Relaxed structures from a DFT study of Fe on Ga's site in GaAl7N8 (Cm)

They can include metastable forms and reference structures, such as a clean host or a free molecule. Learned potentials proposed many of the starting structures, and made any amorphous part.

A periodic cell (Al28FeGa3N32, charge -1, atomic moments summing to 3.7 μB), relaxed in r2SCAN:
64
Lattice="-5.0094 -6.2314 -5.3961 5.0094 -6.2314 5.3961 -5.0098 -6.2314 5.3975" pbc="T T T"
Al -4.997 -7.797 -2.71
N -4.378 -9.354 -1.831
Al -2.484 -9.35 -1.801
N -4.416 -6.23 -1.806
Al -2.514 -6.23 -1.81
Al -2.484 -3.109 -1.801
N -6.897 -12.461 0.003
Al -4.983 -12.462 0.003
N -2.051 -12.462 0.022
N -6.965 -9.342 -0.004
Ga -5.016 -9.348 -0.004
N -1.903 -9.345 0.003
Al -4.996 -6.23 -0.003
N -1.958 -6.23 -0.006
N -1.903 -3.114 0.003
Al -7.527 -10.907 0.903
N -4.407 -10.923 0.929
Al -2.505 -10.908 0.909
N 0.631 -10.791 0.946
N -4.393 -7.763 0.905
Al -2.501 -7.793 0.903
N 0.62 -7.8 0.916
Al -2.501 -4.667 0.903
N 0.62 -4.66 0.916
N 0.63 -1.668 0.946
N -6.904 -14.016 2.705
Al -5.007 -14.02 2.702
N -1.893 -14.027 2.708
N -6.904 -10.906 2.705
Al -5.007 -10.902 2.702
N -1.893 -10.895 2.708
Al 0.012 -10.894 2.686
Al -4.994 -7.768 2.699
N -1.881 -7.8 2.692
Al 0.015 -7.786 2.697
N -1.881 -4.659 2.692
Al 0.015 -4.673 2.697
N -4.328 -6.229 3.474
N -4.415 -15.578 3.588
Al -2.51 -15.58 3.591
N -4.38 -12.461 3.553
Al -2.481 -12.461 3.59
N -4.415 -9.344 3.588
Al -2.51 -9.342 3.59
N 0.631 -9.336 3.565
Al -2.475 -6.229 3.588
N 0.599 -6.23 3.586
Al 2.519 -6.229 3.618
Al -5 -15.567 5.397
Ga -5.014 -12.461 5.387
N -1.896 -12.461 5.395
Al -5.001 -9.355 5.397
N -1.956 -9.349 5.392
Ga -0.007 -9.344 5.392
Fe -5.008 -6.229 5.394
Al -2.498 -14.014 6.303
Al -2.498 -10.908 6.303
N 0.617 -10.929 6.301
Al -2.519 -7.784 6.299
N 0.602 -7.768 6.325
Al 2.505 -7.784 6.305
N -1.891 -14.013 8.095
N -1.892 -10.908 8.095
Al 0.016 -10.923 8.094

A periodic cell (Al28FeGa3N32, charge +1, atomic moments summing to 3.7 μB), relaxed in r2SCAN:
64
Lattice="-5.0094 -6.2314 -5.3961 5.0094 -6.2314 5.3961 -5.0098 -6.2314 5.3975" pbc="T T T"
Al -5.012 -7.786 -2.672
N -4.384 -9.346 -1.839
Al -2.488 -9.34 -1.808
N -4.412 -6.23 -1.801
Al -2.508 -6.23 -1.805
Al -2.488 -3.119 -1.807
N -1.867 -12.461 0.004
N -6.971 -9.356 0.002
Ga -5.007 -9.35 -0.003
N -1.898 -9.335 -0.004
Al -5.001 -6.23 0.003
N -1.952 -6.23 -0.007
N -1.898 -3.124 -0.004
Al -7.504 -10.912 0.901
N -4.367 -10.945 0.912
Al -2.478 -10.858 0.928
N 0.574 -10.878 0.91
N -4.394 -7.76 0.918
Al -2.501 -7.781 0.902
N 0.617 -7.816 0.924
Al -2.501 -4.678 0.902
N 0.617 -4.644 0.924
N 0.574 -1.582 0.91
N -6.911 -14.013 2.687
Al -4.999 -14.01 2.694
N -1.894 -14.025 2.711
N -6.911 -10.909 2.687
Al -4.999 -10.913 2.695
N -1.894 -10.897 2.71
Al -0.003 -10.904 2.724
Al -5.01 -7.809 2.69
N -1.901 -7.783 2.703
Al 0.01 -7.789 2.701
N -1.901 -4.676 2.703
Al 0.01 -4.67 2.701
Al 2.521 -6.23 3.544
N -4.414 -15.57 3.59
Al -2.51 -15.581 3.594
N -4.384 -12.462 3.557
Al -2.49 -12.461 3.603
N -4.414 -9.353 3.59
Al -2.51 -9.341 3.594
N 0.626 -9.344 3.557
N -4.416 -6.23 3.565
Al -2.481 -6.23 3.595
N 0.62 -6.229 3.606
Al -5.009 -15.549 5.38
Ga -5.012 -12.462 5.393
N -1.898 -12.461 5.4
Al -5.009 -9.373 5.38
N -1.961 -9.335 5.398
Ga 0.002 -9.341 5.393
Fe -5.004 -6.23 5.396
N -1.905 -6.23 5.395
Al 0.006 -6.23 5.395
Al -2.5 -14.016 6.296
Al -2.5 -10.906 6.296
N 0.615 -10.931 6.314
Al -2.495 -7.78 6.296
Al 2.531 -7.832 6.324
N 0.642 -7.746 6.307
N -1.893 -14.023 8.093
N -1.893 -10.899 8.093
Al 0 -10.882 8.085

A periodic cell (Al28FeGa3N32, charge +3, atomic moments summing to 1.8 μB), relaxed in r2SCAN:
64
Lattice="-5.0094 -6.2314 -5.3961 5.0094 -6.2314 5.3961 -5.0098 -6.2314 5.3975" pbc="T T T"
Al -5.035 -7.765 -2.635
N -4.39 -9.331 -1.856
Al -2.498 -9.334 -1.812
N -4.408 -6.23 -1.792
Al -2.503 -6.229 -1.798
Al -2.498 -3.125 -1.812
N -6.973 -9.355 0.002
Ga -5.005 -9.342 -0.005
N -1.904 -9.333 -0.006
N -1.949 -6.23 -0.004
Ga -0.007 -6.23 -0.004
N -1.904 -3.126 -0.006
N 0.564 -10.993 0.839
N 0.565 -1.466 0.838
Al -7.43 -10.922 0.892
N -4.362 -10.941 0.904
Al -2.49 -10.833 0.937
Al -2.503 -7.772 0.909
N 0.614 -7.839 0.927
N -4.398 -7.748 0.943
Al -2.503 -4.688 0.908
N 0.613 -4.62 0.927
N -6.918 -14.011 2.683
Al -5.001 -13.999 2.689
N -1.895 -14.02 2.703
N -6.918 -10.911 2.683
Al -5 -10.923 2.689
N -1.895 -10.902 2.703
Al -5.038 -7.857 2.688
N -1.911 -7.783 2.71
Al 0.003 -7.794 2.702
N -1.911 -4.676 2.709
Al 0.004 -4.666 2.702
Al -0.025 -10.926 2.762
N 0.619 -9.36 3.541
Al 2.505 -6.229 3.514
N -4.412 -15.563 3.587
Al -2.51 -15.579 3.595
N -4.39 -12.461 3.56
Al -2.503 -12.461 3.606
N -4.412 -9.36 3.587
Al -2.509 -9.343 3.594
Al -2.406 -6.229 3.613
N 0.622 -6.23 3.599
N -4.435 -6.23 3.712
Al -5.036 -15.523 5.343
Al -5.037 -9.4 5.343
N -1.908 -12.461 5.401
Al -0.005 -12.461 5.411
N -1.964 -9.336 5.398
Ga 0.004 -9.35 5.391
Fe -5.001 -6.23 5.396
N -1.867 -6.23 5.396
Al 0.034 -6.23 5.388
N 3.233 -6.229 5.394
Al -2.502 -14.017 6.294
Al -2.502 -10.906 6.293
N 0.611 -10.944 6.339
Al 2.519 -7.858 6.334
Al -2.42 -7.769 6.288
N 0.648 -7.75 6.3
N -1.898 -14.023 8.099
N -1.898 -10.898 8.099
Al -0.029 -10.834 8.084

A periodic cell (Al28FeGa3N32, charge -3, atomic moments summing to 2.3 μB), relaxed in r2SCAN:
64
Lattice="-5.0094 -6.2314 -5.3961 5.0094 -6.2314 5.3961 -5.0098 -6.2314 5.3975" pbc="T T T"
Al -4.986 -7.78 -2.715
Al -7.508 -9.362 -1.81
N -4.379 -9.336 -1.811
Al -2.495 -9.341 -1.802
N -4.421 -6.23 -1.763
Al -2.522 -6.23 -1.792
Al -2.494 -3.118 -1.802
N -6.825 -12.461 0.013
N -6.962 -9.366 -0.017
Ga -5.019 -9.333 0.02
N -1.927 -9.329 0.01
Al -5.005 -6.229 0.049
N -1.972 -6.229 0.011
Ga -0.012 -6.23 -0.006
N -1.927 -3.13 0.01
N -2.188 -12.461 0.093
Al -7.54 -10.934 0.9
N -4.407 -10.908 0.944
Al -2.507 -10.886 0.927
Al -2.522 -7.787 0.934
N 0.6 -7.833 0.872
Al -2.521 -4.673 0.934
N 0.6 -4.627 0.871
N 0.65 -10.84 0.977
N -4.419 -7.763 0.96
N 0.651 -1.621 0.977
N -6.9 -14.003 2.719
Al -5.008 -14.024 2.707
N -1.885 -14.028 2.722
N -6.9 -10.92 2.719
Al -5.008 -10.898 2.707
N -1.886 -10.894 2.721
Al 0.023 -10.911 2.682
N -1.816 -7.818 2.684
Al 0.07 -7.803 2.678
Al 0.07 -4.657 2.677
N -1.815 -4.641 2.685
Al -5.039 -7.726 2.844
N -4.118 -6.23 3.377
N -4.391 -15.553 3.585
N -4.381 -12.461 3.551
Al -2.482 -12.461 3.588
N -4.391 -9.369 3.584
N 0.631 -9.355 3.585
Al -2.498 -9.328 3.586
Al -2.349 -6.23 3.589
N 0.629 -6.23 3.563
Al 2.629 -6.229 3.631
Al -5.014 -15.682 5.378
N -1.911 -12.461 5.394
Ga -0.01 -9.358 5.416
N -1.953 -9.325 5.379
Al -5.014 -9.241 5.378
Al 0.104 -6.23 5.395
Al -2.525 -14.042 6.268
Al -2.525 -10.881 6.268
Al -2.53 -7.756 6.296
N 0.603 -7.784 6.34
Al 2.503 -7.805 6.324
N 0.591 -10.927 6.356
N -1.958 -14.061 8.037
N -1.957 -10.861 8.037
Al -0.029 -10.965 8.24
Fe -0.291 -12.46 10.352

A periodic cell (Al28FeGa3N32, charge -2, atomic moments summing to 2.7 μB), relaxed in r2SCAN:
64
Lattice="-5.0094 -6.2314 -5.3961 5.0094 -6.2314 5.3961 -5.0098 -6.2314 5.3975" pbc="T T T"
Al -4.991 -7.788 -2.724
N -4.376 -9.353 -1.828
Al -7.516 -9.349 -1.805
Al -2.483 -9.349 -1.8
N -4.412 -6.231 -1.793
Al -2.511 -6.23 -1.805
Al -2.482 -3.11 -1.8
N -6.864 -12.461 0.002
N -6.955 -9.342 -0.01
Ga -5.011 -9.349 -0.001
N -1.897 -9.341 0.002
Al -4.994 -6.231 0.005
N -1.956 -6.23 0
N -1.897 -3.119 0.003
Al -7.519 -10.917 0.901
N -4.406 -10.91 0.942
Al -2.489 -10.915 0.897
N -4.391 -7.765 0.907
Al -2.5 -7.796 0.906
N 0.619 -7.807 0.906
Al -2.501 -4.665 0.907
N 0.62 -4.651 0.906
N 0.671 -10.787 0.981
N 0.661 -1.66 0.969
N -6.897 -14.013 2.713
Al -5.005 -14.025 2.708
N -1.892 -14.028 2.708
N -6.893 -10.91 2.715
Al -5.002 -10.898 2.708
N -1.891 -10.895 2.709
Al 0.02 -10.901 2.678
Al -4.989 -7.763 2.714
N -1.878 -7.803 2.692
Al 0.014 -7.796 2.689
N -1.879 -4.657 2.692
Al 0.013 -4.664 2.688
N -4.315 -6.232 3.441
N -4.409 -15.577 3.595
N -4.374 -12.462 3.555
Al -2.476 -12.462 3.585
N -4.409 -9.346 3.594
Al -2.507 -9.342 3.59
N 0.635 -9.336 3.573
Al -2.485 -6.23 3.6
N 0.581 -6.229 3.558
Al 2.508 -6.232 3.599
Al -4.989 -15.615 5.409
Ga -5.01 -12.461 5.391
N -1.896 -12.461 5.396
Al -4.989 -9.31 5.408
N -1.949 -9.349 5.387
Ga -0.004 -9.343 5.398
Al 0.074 -6.231 5.397
N 2.8 -6.236 5.392
Fe 4.846 -6.207 5.36
Al -2.5 -14.023 6.296
Al -2.499 -10.9 6.299
N 0.617 -10.928 6.303
Al -2.516 -7.772 6.295
N 0.6 -7.782 6.34
Al 2.513 -7.782 6.296
N -1.892 -14.021 8.084
N -1.893 -10.903 8.087
Al 0.02 -10.931 8.114

A periodic cell (Al28FeGa3N32, atomic moments summing to 4.5 μB), relaxed in r2SCAN:
64
Lattice="-5.0094 -6.2314 -5.3961 5.0094 -6.2314 5.3961 -5.0098 -6.2314 5.3975" pbc="T T T"
Al -5.004 -7.792 -2.691
N -4.38 -9.349 -1.837
Al -2.485 -9.346 -1.803
N -4.414 -6.23 -1.803
Al -2.509 -6.23 -1.806
Al -2.485 -3.113 -1.803
N -6.906 -12.461 0.001
Al -4.997 -12.461 0.001
N -6.965 -9.345 -0.004
Ga -5.011 -9.348 -0.004
N -1.898 -9.344 0.001
Al -5 -6.23 0
N -1.954 -6.229 -0.005
N -1.898 -3.115 0
Al -7.505 -10.906 0.904
N -4.393 -10.933 0.922
Al -2.498 -10.894 0.906
N 0.62 -10.853 0.93
N -4.393 -7.759 0.914
Al -2.499 -7.789 0.902
N 0.618 -7.814 0.92
Al -2.499 -4.669 0.902
N 0.618 -4.646 0.921
N 0.621 -1.607 0.929
N -6.904 -14.015 2.701
Al -5.002 -14.016 2.7
N -1.894 -14.024 2.701
N -6.905 -10.907 2.7
Al -5.003 -10.907 2.7
N -1.894 -10.898 2.7
Al 0.005 -10.899 2.707
Al -5.005 -7.791 2.694
N -1.895 -7.793 2.698
Al 0.006 -7.789 2.699
N -1.894 -4.667 2.697
Al 0.007 -4.67 2.7
N -4.374 -6.231 3.534
N -4.414 -15.576 3.593
Al -2.509 -15.578 3.59
N -4.381 -12.461 3.557
Al -2.485 -12.461 3.593
N -4.415 -9.347 3.593
Al -2.51 -9.345 3.591
N 0.629 -9.341 3.56
Al -2.479 -6.23 3.592
N 0.596 -6.23 3.593
Al 2.501 -6.229 3.585
Al -5.001 -15.57 5.394
Ga -5.012 -12.462 5.392
N -1.898 -12.462 5.396
Al -5.001 -9.353 5.394
N -1.955 -9.346 5.392
Ga -0.001 -9.344 5.394
Fe -5.005 -6.23 5.392
N 3.043 -6.228 5.393
Al -2.499 -14.016 6.299
Al -2.499 -10.907 6.299
N 0.617 -10.933 6.311
Al -2.494 -7.786 6.3
N 0.618 -7.758 6.317
Al 2.512 -7.795 6.302
N -1.895 -14.015 8.095
N -1.894 -10.906 8.094
Al 0.006 -10.901 8.091

A periodic cell (Al28FeGa3N32, charge +2, atomic moments summing to 0.9 μB), relaxed in r2SCAN:
64
Lattice="-5.0094 -6.2314 -5.3961 5.0094 -6.2314 5.3961 -5.0098 -6.2314 5.3975" pbc="T T T"
Al -5.036 -7.771 -2.651
N -4.386 -9.333 -1.853
Al -2.493 -9.334 -1.81
N -4.412 -6.23 -1.795
Al -2.504 -6.229 -1.802
Al -2.493 -3.125 -1.809
N -6.965 -9.351 -0.001
Ga -5.001 -9.345 -0.003
N -1.897 -9.332 -0.006
N -1.951 -6.23 -0.005
Ga -0.005 -6.23 -0.001
N -1.897 -3.128 -0.005
N 0.585 -10.99 0.871
Al -7.452 -10.918 0.888
N -4.359 -10.943 0.907
Al -2.477 -10.856 0.916
Al -2.501 -7.777 0.907
N 0.613 -7.841 0.928
N -4.397 -7.749 0.938
Al -2.501 -4.682 0.907
N 0.613 -4.619 0.928
N 0.584 -1.47 0.872
N -6.914 -14.011 2.682
Al -4.999 -14.004 2.69
N -1.902 -14.019 2.7
N -6.914 -10.911 2.682
Al -4.998 -10.919 2.69
N -1.902 -10.902 2.7
Al -0.026 -10.921 2.745
Al -5.028 -7.845 2.695
N -1.914 -7.78 2.71
Al 0 -7.794 2.704
N -1.914 -4.679 2.71
Al 0 -4.665 2.705
N 0.623 -9.358 3.543
Al 2.504 -6.23 3.534
N -4.414 -15.562 3.594
Al -2.511 -15.576 3.593
N -4.391 -12.461 3.562
Al -2.502 -12.461 3.604
N -4.414 -9.36 3.594
Al -2.511 -9.346 3.593
Al -2.452 -6.23 3.614
N 0.614 -6.23 3.597
N -4.452 -6.229 3.671
Al -5.021 -15.556 5.364
N -1.907 -12.461 5.401
Al -0.002 -12.461 5.408
Al -5.021 -9.368 5.364
N -1.956 -9.339 5.395
Ga 0.008 -9.346 5.393
Fe -4.997 -6.23 5.388
N -1.875 -6.23 5.393
Al 0.026 -6.229 5.391
N 3.202 -6.23 5.381
Al -2.501 -14.019 6.295
Al -2.501 -10.903 6.295
N 0.613 -10.942 6.334
Al -2.443 -7.773 6.284
Al 2.532 -7.835 6.313
N 0.649 -7.748 6.303
N -1.897 -14.023 8.097
N -1.897 -10.9 8.097
Al -0.019 -10.846 8.09

A periodic cell (Al28FeGa3N32, charge +2, atomic moments summing to 2.8 μB), relaxed in r2SCAN:
64
Lattice="-5.0094 -6.2314 -5.3961 5.0094 -6.2314 5.3961 -5.0098 -6.2314 5.3975" pbc="T T T"
Al -5.025 -7.769 -2.639
N -4.388 -9.338 -1.848
Al -2.493 -9.34 -1.811
N -4.408 -6.23 -1.782
Al -2.504 -6.229 -1.798
Al -2.493 -3.119 -1.81
N -6.978 -9.363 0.003
Ga -5.007 -9.351 -0.005
N -1.901 -9.341 -0.005
Al -5.009 -6.23 0.015
N -1.95 -6.23 -0.002
Ga -0.007 -6.23 -0.004
N -1.901 -3.118 -0.005
N 0.573 -10.967 0.908
Al -7.461 -10.926 0.904
N -4.363 -10.946 0.91
Al -2.481 -10.854 0.933
N -4.396 -7.76 0.921
Al -2.502 -7.78 0.904
N 0.613 -7.839 0.923
Al -2.502 -4.679 0.904
N 0.612 -4.621 0.923
N 0.572 -1.493 0.908
N -6.909 -14.012 2.691
Al -4.997 -14.006 2.696
N -1.897 -14.022 2.711
N -6.909 -10.91 2.691
Al -4.997 -10.917 2.696
N -1.896 -10.9 2.711
Al -5.027 -7.824 2.676
N -1.906 -7.783 2.704
Al 0.005 -7.791 2.703
N -1.906 -4.676 2.704
Al 0.005 -4.669 2.702
Al -0.016 -10.922 2.757
N 0.621 -9.353 3.548
Al 2.523 -6.229 3.529
N -4.416 -15.576 3.586
Al -2.513 -15.584 3.593
N -4.386 -12.461 3.563
Al -2.498 -12.461 3.609
N -4.415 -9.346 3.586
Al -2.513 -9.338 3.593
N -4.437 -6.23 3.6
Al -2.455 -6.23 3.598
N 0.627 -6.23 3.597
Al -5.027 -15.553 5.357
N -1.906 -12.461 5.404
Al -5.027 -9.37 5.357
N -1.968 -9.328 5.399
Ga 0.002 -9.34 5.391
Fe -4.983 -6.23 5.378
N -1.885 -6.23 5.391
Al 0.023 -6.23 5.386
N 3.198 -6.229 5.38
Al -2.502 -14.021 6.294
Al -2.503 -10.901 6.294
N 0.613 -10.931 6.317
Al -2.452 -7.765 6.3
Al 2.529 -7.837 6.329
N 0.646 -7.745 6.306
N -1.898 -14.025 8.089
N -1.898 -10.896 8.089
Al -0.017 -10.867 8.072

A periodic cell (Al28FeGa3N32, charge -2, atomic moments summing to 2.9 μB), relaxed in r2SCAN:
64
Lattice="-5.0094 -6.2314 -5.3961 5.0094 -6.2314 5.3961 -5.0098 -6.2314 5.3975" pbc="T T T"
Al -5.014 -7.794 -2.717
N -4.407 -9.36 -1.822
Al -2.517 -9.355 -1.796
N -4.441 -6.243 -1.773
Al -2.541 -6.24 -1.79
Al -2.508 -3.123 -1.785
N -6.889 -12.473 0.012
N -6.986 -9.363 0.009
Ga -5.041 -9.365 0.002
N -1.937 -9.354 0.011
Al -0.016 -9.441 0.001
Ga -0.03 -6.252 0.004
N -1.986 -6.239 0.014
N -1.93 -3.128 0.019
Al -0.01 -3.082 0.019
N -2.183 -12.479 0.064
Al -7.554 -10.936 0.92
N -4.435 -10.929 0.95
Al -2.533 -10.911 0.927
N -4.416 -7.785 0.908
Al -2.522 -7.807 0.914
N 0.589 -7.841 0.906
Al -2.535 -4.677 0.928
N 0.584 -4.663 0.904
N 0.631 -10.841 0.996
N 0.61 -1.637 0.962
N -6.928 -14.018 2.721
Al -5.034 -14.035 2.718
N -1.913 -14.04 2.728
N -6.92 -10.922 2.73
Al -5.03 -10.917 2.72
N -1.915 -10.908 2.725
Al -0.004 -10.917 2.699
Al -5.013 -7.795 2.703
N -1.88 -7.825 2.694
Al 0.01 -7.813 2.696
N -1.886 -4.667 2.704
Al 0.007 -4.681 2.695
N -4.269 -6.277 3.396
N -4.423 -15.576 3.596
Al -2.528 -15.595 3.605
N -4.401 -12.475 3.566
Al -2.503 -12.476 3.601
N -4.434 -9.363 3.6
Al -2.529 -9.352 3.599
N 0.612 -9.354 3.59
Al -2.452 -6.251 3.597
N 0.58 -6.245 3.578
Al 2.533 -6.222 3.64
N -1.926 -12.475 5.41
Al -0.013 -12.471 5.423
Ga -0.036 -9.36 5.417
N -1.983 -9.349 5.395
Al 0.038 -6.245 5.406
Al -2.532 -14.038 6.309
Al -2.537 -10.907 6.294
N 0.579 -10.938 6.338
Al -2.563 -7.778 6.305
N 0.573 -7.789 6.347
Al 2.475 -7.806 6.331
N -1.917 -14.031 8.101
N -1.952 -10.896 8.071
Al -0.038 -10.953 8.174
Fe -0.206 -12.359 10.506

A periodic cell (Al56FeGa7N64, charge -1, atomic moments summing to 3.7 μB), relaxed in r2SCAN:
128
Lattice="-10.0192 -6.2314 0.0014 10.0192 -6.2314 -0.0014 -0.0004 -6.2314 10.7936" pbc="T T T"
Al 0.014 -9.36 0.016
N -1.899 -9.343 0.004
N -6.909 -6.231 0.004
Al -5.008 -6.231 0.004
Ga 0.002 -6.231 0.001
N 3.122 -6.231 0.004
Al 5.044 -6.232 0.002
Ga -5.01 -3.115 0.002
N -1.899 -3.12 0.004
Al 0.014 -3.102 0.016
Ga 5.009 -3.115 0.001
Al -2.491 -10.916 0.894
Al 2.496 -10.906 0.91
Al -7.526 -7.788 0.911
N -4.39 -7.755 0.926
Al -2.497 -7.795 0.906
N 0.619 -7.812 0.922
Al 2.513 -7.786 0.904
N 5.62 -7.767 0.933
Al 7.53 -7.78 0.894
N -4.39 -4.708 0.926
Al -2.496 -4.669 0.906
N 0.619 -4.651 0.923
Al 2.512 -4.677 0.904
N 5.619 -4.695 0.933
N 0.644 -10.811 0.977
N 0.643 -1.653 0.976
Al -5.009 -10.904 2.704
N -1.903 -10.901 2.704
Al 0.002 -10.902 2.698
N 3.121 -10.911 2.708
N -6.899 -7.784 2.71
Al -5.006 -7.787 2.703
N -1.894 -7.794 2.703
Al 0.009 -7.796 2.7
N 3.109 -7.786 2.705
Al 5.011 -7.79 2.702
N 8.116 -7.794 2.704
Al -5.005 -4.677 2.703
N -1.895 -4.67 2.703
Al 0.008 -4.666 2.7
N 3.109 -4.678 2.705
Al 0.002 -1.561 2.696
Al -2.487 -12.463 3.593
N 0.593 -12.463 3.607
Al 2.495 -12.463 3.594
Al -2.513 -9.351 3.591
Al 2.517 -9.35 3.597
Al -7.502 -9.344 3.599
N -4.418 -9.346 3.602
N 0.623 -9.345 3.576
N 5.602 -9.349 3.6
Al 7.507 -9.345 3.591
N -4.378 -6.232 3.562
Al -2.483 -6.232 3.597
N 0.588 -6.231 3.598
Al 2.491 -6.232 3.595
N 5.631 -6.232 3.562
N 0.623 -3.118 3.577
N -1.907 -12.463 5.401
Al 0.001 -12.462 5.399
N 3.05 -12.463 5.399
Ga 5.004 -12.463 5.394
N -6.914 -9.349 5.402
Al -5.009 -9.348 5.4
N -1.964 -9.348 5.395
Ga -0.008 -9.349 5.399
N 3.105 -9.346 5.401
Al 5.011 -9.346 5.398
N 8.055 -9.347 5.395
Ga 10.011 -9.345 5.398
N -1.902 -6.232 5.399
Al 0.007 -6.231 5.402
N 3.048 -6.231 5.398
Ga 5.002 -6.231 5.397
Al -2.502 -14.018 6.306
N 0.613 -13.985 6.324
Al 2.506 -14.026 6.306
Al -7.519 -10.902 6.31
N -4.395 -10.873 6.323
Al -2.501 -10.908 6.306
N 0.613 -10.94 6.324
Al 2.506 -10.9 6.306
N 5.62 -10.871 6.316
Al 7.514 -10.909 6.303
N -4.4 -7.822 6.317
Al -2.505 -7.787 6.304
N 0.609 -7.765 6.314
Al 2.501 -7.792 6.309
N 5.623 -7.821 6.321
N 0.609 -4.698 6.313
Al -5.009 -14.023 8.103
N -1.898 -14.018 8.101
Al 0.003 -14.019 8.103
N 3.109 -14.027 8.098
N -6.903 -10.899 8.099
Al -5.008 -10.903 8.103
N -1.898 -10.909 8.1
Al 0.004 -10.904 8.103
N 3.11 -10.9 8.098
Al 5.01 -10.902 8.097
N 8.117 -10.908 8.088
Al -5.01 -7.793 8.098
N -1.903 -7.787 8.09
Al 0.001 -7.782 8.102
N 3.116 -7.795 8.098
Al 0.002 -4.681 8.102
N 0.638 -6.233 8.877
Al -2.482 -15.585 8.998
N 0.593 -15.575 8.995
Al 2.496 -15.583 8.994
Al -7.52 -12.463 8.995
N -4.415 -12.463 8.996
Al -2.512 -12.463 8.993
N 0.63 -12.462 8.957
Al 2.53 -12.463 9
N 5.587 -12.463 8.978
Al 7.503 -12.463 8.996
N -4.379 -9.347 8.957
Al -2.481 -9.341 8.998
N 0.594 -9.35 8.996
Al 2.496 -9.344 8.993
N 5.64 -9.347 8.956
N 3.061 -15.577 10.789
Fe -10.006 -12.455 10.782
N -1.955 -12.464 10.792
N 7.969 -12.463 10.778
N 3.061 -9.349 10.789

A periodic cell (Al56FeGa7N64, charge +1, atomic moments summing to 3.7 μB), relaxed in r2SCAN:
128
Lattice="-10.0192 -6.2314 0.0014 10.0192 -6.2314 -0.0014 -0.0004 -6.2314 10.7936" pbc="T T T"
N -1.897 -9.34 0.001
N 3.05 -9.348 0.003
Fe -9.988 -6.231 0.003
N -6.925 -6.232 0.004
Al -5.003 -6.231 0.001
N -1.961 -6.232 -0.001
N 3.117 -6.232 0.004
Al 5.017 -6.231 0.001
N 8.17 -6.231 0.004
N -1.897 -3.123 0.001
N 3.05 -3.116 0.003
Al -2.472 -10.865 0.93
N 0.582 -10.878 0.919
Al 2.521 -10.908 0.908
Al -7.499 -7.787 0.909
N -4.4 -7.757 0.925
Al -2.505 -7.785 0.911
N 0.617 -7.819 0.924
Al 2.508 -7.782 0.91
Al 7.547 -7.829 0.928
N 5.658 -7.745 0.916
N -4.4 -4.705 0.924
Al -2.505 -4.678 0.911
Al 2.508 -4.681 0.91
N 5.658 -4.716 0.916
N 0.617 -4.644 0.924
N 0.582 -1.585 0.918
Al 0.002 -14.023 2.729
Al -4.996 -10.91 2.705
N -1.891 -10.899 2.71
Al 0.002 -10.903 2.729
N 3.102 -10.91 2.697
N -6.918 -7.785 2.698
Al -5.01 -7.788 2.704
N -1.899 -7.793 2.702
Al 0.001 -7.789 2.702
N 3.123 -7.785 2.696
Al 5.023 -7.784 2.704
N 8.128 -7.796 2.708
Al -5.009 -4.675 2.704
N -1.899 -4.671 2.702
Al 0.001 -4.674 2.702
N 3.123 -4.679 2.696
Al -2.487 -12.463 3.608
N 0.593 -12.463 3.604
Al 2.496 -12.463 3.599
Al -7.493 -9.353 3.599
Al 7.504 -9.355 3.599
N -4.419 -9.346 3.598
Al -2.516 -9.34 3.601
N 0.63 -9.344 3.56
Al 2.527 -9.343 3.598
N 5.601 -9.348 3.597
N -4.391 -6.232 3.562
Al -2.492 -6.232 3.599
N 0.596 -6.232 3.595
Al 2.502 -6.232 3.591
N 5.643 -6.231 3.563
N 0.63 -3.119 3.56
Ga -0.003 -15.574 5.398
N -1.903 -12.463 5.403
Al 0.004 -12.462 5.409
N 3.053 -12.463 5.395
Ga 5.006 -12.462 5.398
Ga -0.004 -9.35 5.398
N -6.913 -9.347 5.401
Al -5.007 -9.347 5.402
N -1.957 -9.348 5.396
N 3.106 -9.347 5.399
Al 5.012 -9.346 5.4
N 8.062 -9.346 5.395
N -1.902 -6.231 5.4
Al 0.005 -6.231 5.395
N 3.051 -6.232 5.393
Ga 5.004 -6.231 5.397
Al -2.504 -14.017 6.305
N 0.618 -13.988 6.324
Al 2.513 -14.023 6.305
Al -7.512 -10.902 6.3
N -4.398 -10.872 6.323
Al -2.504 -10.908 6.305
N 0.618 -10.937 6.323
Al 2.513 -10.903 6.305
N 5.627 -10.872 6.322
Al 7.517 -10.906 6.296
N -4.393 -7.821 6.323
Al -2.502 -7.788 6.297
N 0.614 -7.757 6.319
Al 2.508 -7.792 6.299
N 5.621 -7.821 6.321
N 0.614 -4.705 6.318
Al 0.003 -17.115 8.087
N -1.9 -14.016 8.099
Al 0 -14.013 8.097
N 3.123 -14.021 8.102
N -6.92 -10.904 8.103
Al -5.012 -10.905 8.098
N -1.9 -10.91 8.099
Al 0 -10.913 8.096
N 3.122 -10.906 8.102
Al 5.022 -10.902 8.1
N 8.128 -10.902 8.096
Al -4.997 -7.792 8.101
N -1.892 -7.792 8.097
Al 0.002 -7.811 8.088
N 3.1 -7.792 8.101
Al 5.008 -7.789 8.096
Al -2.492 -15.57 8.992
N 0.597 -15.573 8.993
Al 2.502 -15.572 8.989
Al -7.489 -12.463 8.995
N -4.424 -12.463 8.996
Al -2.516 -12.463 8.991
N 0.629 -12.463 8.959
Al 2.523 -12.463 8.996
N 5.638 -12.463 9.008
Al 7.535 -12.463 8.95
N -4.386 -9.351 8.96
Al -2.492 -9.356 8.992
N 0.597 -9.353 8.993
Al 2.502 -9.354 8.989
N 5.633 -9.344 8.959
N 0.594 -6.231 8.965
Al 0.003 -15.555 10.782
Ga -0.007 -12.463 10.79
Al 0.002 -9.371 10.782
Ga -5.005 -9.345 10.793
Ga 5.014 -9.348 10.791
